Relaxed crystal structures

AuTe2Br (Cmcm), relaxed in r2SCAN+rVV10:
{"group": "Cmcm", "cell": {"a": 4.056, "b": 12.495, "c": 8.977}, "sites": [["Au", "4c", 0, 0.0827, 0.25], ["Te", "8f", 0, 0.395, 0.5541], ["Br", "4c", 0, 0.8323, 0.25]]}

CsAuBr3 (Pm-3m), relaxed in r2SCAN+rVV10:
{"group": "Pm-3m", "cell": {"a": 5.363}, "sites": [["Cs", "1b", 0.5, 0.5, 0.5], ["Au", "1a", 0, 0, 0], ["Br", "3d", 0.5, 0, 0]]}

Rb2Au3Te3 (P-62m), relaxed in r2SCAN+rVV10:
{"group": "P-62m", "cell": {"a": 7.946, "c": 5.367}, "sites": [["Rb", "2d", "1/3", "2/3", 0.5], ["Au", "3f", 0.3408, 0, 0], ["Te", "3f", 0.6735, 0, 0]]}

RbAuTe (P-6m2), relaxed in r2SCAN+rVV10:
{"group": "P-6m2", "cell": {"a": 4.705, "c": 5.149}, "sites": [["Rb", "1b", 0, 0, 0.5], ["Au", "1c", "1/3", "2/3", 0], ["Te", "1e", "2/3", "1/3", 0]]}

In2TeBr (R-3m), relaxed in r2SCAN+rVV10:
{"group": "R-3m", "cell": {"a": 4.486, "c": 21.763}, "sites": [["In", "6c", 0, 0, 0.2539], ["Te", "3a", 0, 0, 0], ["Br", "3b", 0, 0, 0.5]]}

Li2AuTe (Fm-3m), relaxed in PBEsol:
{"group": "Fm-3m", "cell": {"a": 6.559}, "sites": [["Li", "8c", 0.25, 0.25, 0.25], ["Au", "4b", 0.5, 0.5, 0.5], ["Te", "4a", 0, 0, 0]]}

SrTeBr (P4/nmm), relaxed in r2SCAN+rVV10:
{"group": "P4/nmm", "origin": 1, "cell": {"a": 4.614, "c": 8.936}, "sites": [["Te", "2a", 0, 0, 0], ["Sr", "2c", 0, 0.5, 0.2714], ["Br", "2c", 0, 0.5, 0.6224]]}

SrTe2Br (Cmcm), relaxed in r2SCAN+rVV10:
{"group": "Cmcm", "cell": {"a": 4.388, "b": 26.157, "c": 4.395}, "sites": [["Sr", "4c", 0, 0.1697, 0.25], ["Te", "4c", 0, 0.9291, 0.25], ["Te", "4c", 0, 0.571, 0.25], ["Br", "4c", 0, 0.2924, 0.25]]}

Cs2Te2Br (I4/mmm), relaxed in PBEsol:
{"group": "I4/mmm", "cell": {"a": 4.429, "c": 20.412}, "sites": [["Cs", "4e", 0, 0, 0.4022], ["Te", "4d", 0, 0.5, 0.25], ["Br", "2a", 0, 0, 0]]}

Rb2Te2Br (I4/mmm), relaxed in PBEsol:
{"group": "I4/mmm", "cell": {"a": 4.397, "c": 19.274}, "sites": [["Rb", "4e", 0, 0, 0.4024], ["Te", "4d", 0, 0.5, 0.25], ["Br", "2a", 0, 0, 0]]}

CaTe2Br (Cmcm), relaxed in r2SCAN+rVV10:
{"group": "Cmcm", "cell": {"a": 4.353, "b": 25.171, "c": 4.329}, "sites": [["Ca", "4c", 0, 0.1713, 0.25], ["Te", "4c", 0, 0.9262, 0.25], ["Te", "4c", 0, 0.574, 0.25], ["Br", "4c", 0, 0.291, 0.25]]}

BaTe2Br (Cmcm), relaxed in r2SCAN+rVV10:
{"group": "Cmcm", "cell": {"a": 4.472, "b": 27.294, "c": 4.438}, "sites": [["Ba", "4c", 0, 0.1678, 0.25], ["Te", "4c", 0, 0.9323, 0.25], ["Te", "4c", 0, 0.568, 0.25], ["Br", "4c", 0, 0.293, 0.25]]}

SrTe2Br (Cmcm), relaxed in r2SCAN:
{"group": "Cmcm", "cell": {"a": 4.407, "b": 26.732, "c": 4.424}, "sites": [["Sr", "4c", 0, 0.1704, 0.25], ["Te", "4c", 0, 0.9266, 0.25], ["Te", "4c", 0, 0.5734, 0.25], ["Br", "4c", 0, 0.2918, 0.25]]}

Li2AuTe2 (P-3m1), relaxed in r2SCAN+rVV10:
{"group": "P-3m1", "cell": {"a": 4.411, "c": 6.87}, "sites": [["Li", "2d", "1/3", "2/3", 0.6288], ["Au", "1a", 0, 0, 0], ["Te", "2d", "1/3", "2/3", 0.2239]]}
